Relaxed structures: Nb(110) on BeAl2O4(100) (olivine structure)

The metal film is strained to fit the substrate, and the learned potential PET-MAD placed it. DFT then relaxed the substrate's upper half and the film's two nearest planes, with the rest of the film rigid.

The substrate's slab alone (24 Al, 12 Be and 48 O atoms), relaxed in r2SCAN+rVV10:
84
Lattice="-5.464 0 0 0 -13.2464 0 0 0 28.1063" pbc="T T F"
O -2.651 -9.916 5.5
O -0.084 -9.916 5.5
Al -4.099 -9.101 5.519
O -2.651 -5.5 5.5
O -0.084 -5.501 5.5
Al -4.099 -4.686 5.519
O -2.651 -1.085 5.5
O -0.084 -1.085 5.5
Al -4.099 -0.271 5.519
Be -1.367 -9.162 6.069
Be -1.367 -4.747 6.069
Be -1.367 -0.331 6.069
O -1.367 -12.077 6.333
O -1.367 -7.661 6.333
O -1.367 -3.246 6.333
O -4.099 -12.097 6.449
O -4.099 -7.681 6.449
O -4.099 -3.266 6.449
Al -2.664 -11.068 7.04
Al -0.07 -11.068 7.04
Al -2.664 -6.652 7.04
Al -0.07 -6.652 7.04
Al -2.664 -2.237 7.04
Al -0.07 -2.237 7.04
O -1.367 -9.924 7.7
O -1.367 -5.509 7.7
O -1.367 -1.093 7.7
O -4.099 -10.069 7.851
O -4.099 -5.653 7.851
O -4.099 -1.238 7.851
Be -4.099 -12.945 8.078
Be -4.099 -8.529 8.078
Be -4.099 -4.114 8.078
O -5.369 -12.158 8.639
O -2.829 -12.158 8.639
O -5.369 -7.742 8.639
O -2.829 -7.742 8.639
O -5.369 -3.327 8.639
O -2.829 -3.327 8.639
Al -1.366 -13.223 9.202
Al -1.366 -8.807 9.202
Al -1.366 -4.392 9.202
Al -4.099 -11.02 9.655
Al -4.099 -6.605 9.655
Al -4.099 -2.189 9.655
O -2.637 -9.952 10.2
O -0.097 -9.952 10.2
O -2.637 -5.536 10.2
O -0.097 -5.537 10.2
O -2.637 -1.121 10.2
O -0.097 -1.121 10.2
Be -1.367 -10.739 10.757
Be -1.367 -6.324 10.757
Be -1.367 -1.909 10.757
O -1.367 -12.278 10.988
O -1.367 -7.863 10.988
O -1.367 -3.447 10.988
O -4.099 -12.137 11.142
O -4.099 -7.722 11.142
O -4.099 -3.306 11.142
Al -5.397 -8.864 11.8
Al -2.801 -8.864 11.799
Al -5.397 -4.448 11.8
Al -2.801 -4.448 11.799
Al -5.397 -0.033 11.8
Al -2.801 -0.033 11.799
O -1.367 -9.891 12.392
O -1.367 -5.476 12.392
O -1.367 -1.06 12.392
O -4.099 -9.873 12.505
O -4.099 -5.458 12.506
O -4.099 -1.042 12.506
Be -4.099 -11.373 12.776
Be -4.099 -6.958 12.776
Be -4.099 -2.542 12.776
O -5.383 -12.127 13.341
O -2.815 -12.127 13.341
Al -1.367 -11.313 13.319
O -5.383 -7.712 13.341
O -2.815 -7.712 13.341
Al -1.367 -6.898 13.319
O -5.383 -3.296 13.341
O -2.815 -3.297 13.341
Al -1.367 -2.482 13.319

The strained film alone (36 Nb atoms), relaxed in r2SCAN+rVV10:
36
Lattice="-5.464 0 0 0 -13.2464 0 0 0 28.1063" pbc="T T F"
Nb -4.226 -11.875 15.82
Nb -1.798 -10.403 15.82
Nb -4.833 -8.932 15.82
Nb -2.405 -7.46 15.82
Nb -5.44 -5.988 15.82
Nb -3.012 -4.516 15.82
Nb -0.583 -3.044 15.82
Nb -3.619 -1.573 15.82
Nb -1.19 -0.101 15.82
Nb -2.708 -12.609 17.952
Nb -0.28 -11.137 17.952
Nb -3.315 -9.665 17.952
Nb -0.887 -8.194 17.952
Nb -3.922 -6.722 17.952
Nb -1.494 -5.25 17.952
Nb -4.529 -3.778 17.952
Nb -2.101 -2.306 17.952
Nb -5.136 -0.834 17.952
Nb -4.225 -11.871 20.236
Nb -1.797 -10.399 20.236
Nb -4.832 -8.927 20.236
Nb -2.404 -7.455 20.236
Nb -5.44 -5.984 20.236
Nb -3.011 -4.512 20.236
Nb -0.583 -3.04 20.236
Nb -3.618 -1.568 20.236
Nb -1.19 -0.096 20.236
Nb -2.708 -12.607 22.566
Nb -0.279 -11.135 22.566
Nb -3.315 -9.663 22.566
Nb -0.886 -8.191 22.566
Nb -3.922 -6.72 22.566
Nb -1.493 -5.248 22.566
Nb -4.529 -3.776 22.566
Nb -2.1 -2.304 22.566
Nb -5.136 -0.832 22.566
